Relaxed point defects in Ti4Cr2Ge5 (Ibam)

Each is one defect in a periodic cell, named by the atoms that it adds and removes. Nearby atoms may have rearranged, and its site needn't be the most stable one. Unless it was free, the lattice is the bulk crystal's, which may come from another functional.

One Ti vacancy (Cr16Ge40Ti31), relaxed in PBEsol:
87
Lattice="3.8797 8.1707 -2.4913 0 0 9.9651 11.639 -8.1707 2.4913" pbc="T T T"
Cr 7.757 5.024 -1.246
Ti 13.478 1.037 -0.043
Ti 5.733 1.053 0.004
Ge 3.119 1.189 0.006
Ge 10.877 1.182 0.007
Ti 8.578 2.358 0.001
Ge 6.18 3.511 0
Ti 4.732 5.832 -0.001
Ge 7.774 0.001 1.25
Cr 3.847 3.184 1.209
Cr 7.764 5.02 1.247
Cr 11.609 -3.175 1.254
Ge 15.433 -0.019 1.255
Ti 12.485 -5.782 2.497
Ge 10.047 -4.689 2.498
Ge 6.214 -3.506 2.502
Ge 13.898 -3.249 2.492
Ti 8.623 -2.345 2.491
Ge 3.137 -1.168 2.494
Ge 11.017 -1.167 2.491
Ti 5.739 -1.042 2.491
Ti 1.973 1.022 2.494
Ti 9.837 1.021 2.492
Ge 12.489 1.015 2.492
Ge 4.608 1.195 2.479
Ti 6.932 2.341 2.496
Ge 9.331 3.482 2.492
Ge 5.446 4.676 2.49
Ti 3.043 5.829 2.521
Cr 11.611 -3.172 3.734
Ge 7.774 -0.003 3.734
Ge 15.429 -0.028 3.724
Cr 3.867 3.163 3.738
Cr 7.765 5.021 3.735
Cr 7.772 -5.058 3.781
Ti 10.782 -5.818 4.982
Ge 13.195 -4.674 4.971
Ge 9.341 -3.505 4.984
Ti 6.941 -2.354 4.981
Ge 4.636 -1.177 4.982
Ge 12.403 -1.205 4.951
Ti 9.807 -1.052 4.976
Ti 2.015 -1.028 4.967
Ti 13.48 1.042 5.027
Ti 5.738 1.052 4.98
Ge 3.13 1.186 4.976
Ge 10.88 1.182 4.976
Ti 8.578 2.351 4.983
Ge 6.178 3.512 4.983
Ge 2.294 4.667 4.982
Ti 4.687 5.842 4.983
Cr 7.774 -5.056 6.184
Cr 11.639 -3.155 6.246
Ge 0.01 0.012 6.229
Ge 7.765 -0.007 6.227
Cr 3.864 3.163 6.228
Cr 7.758 5.027 6.23
Ti 3.046 5.835 7.445
Ti 12.464 -5.842 7.465
Ge 10.057 -4.68 7.469
Ge 6.202 -3.512 7.464
Ti 8.592 -2.355 7.474
Ge 3.12 -1.176 7.47
Ge 10.895 -1.176 7.475
Ti 5.728 -1.044 7.475
Ti 13.497 -1.047 7.475
Ti 9.788 1.049 7.474
Ti 2.045 1.062 7.471
Ge 4.64 1.208 7.487
Ge 12.395 1.166 7.475
Ti 6.951 2.347 7.47
Ge 9.337 3.509 7.475
Ge 5.444 4.677 7.474
Cr 7.76 -5.034 8.734
Cr 11.637 -3.156 8.699
Ge 0.013 0.022 8.722
Ge 7.765 -0.004 8.722
Cr 3.844 3.186 8.755
Ti 10.81 -5.827 9.967
Ge 13.2 -4.659 9.977
Ge 9.339 -3.505 9.965
Ti 6.946 -2.34 9.969
Ge 4.637 -1.177 9.967
Ge 12.401 -1.21 9.998
Ti 9.807 -1.052 9.972
Ti 2.019 -1.029 9.978
Cr 7.759 -5.036 11.198
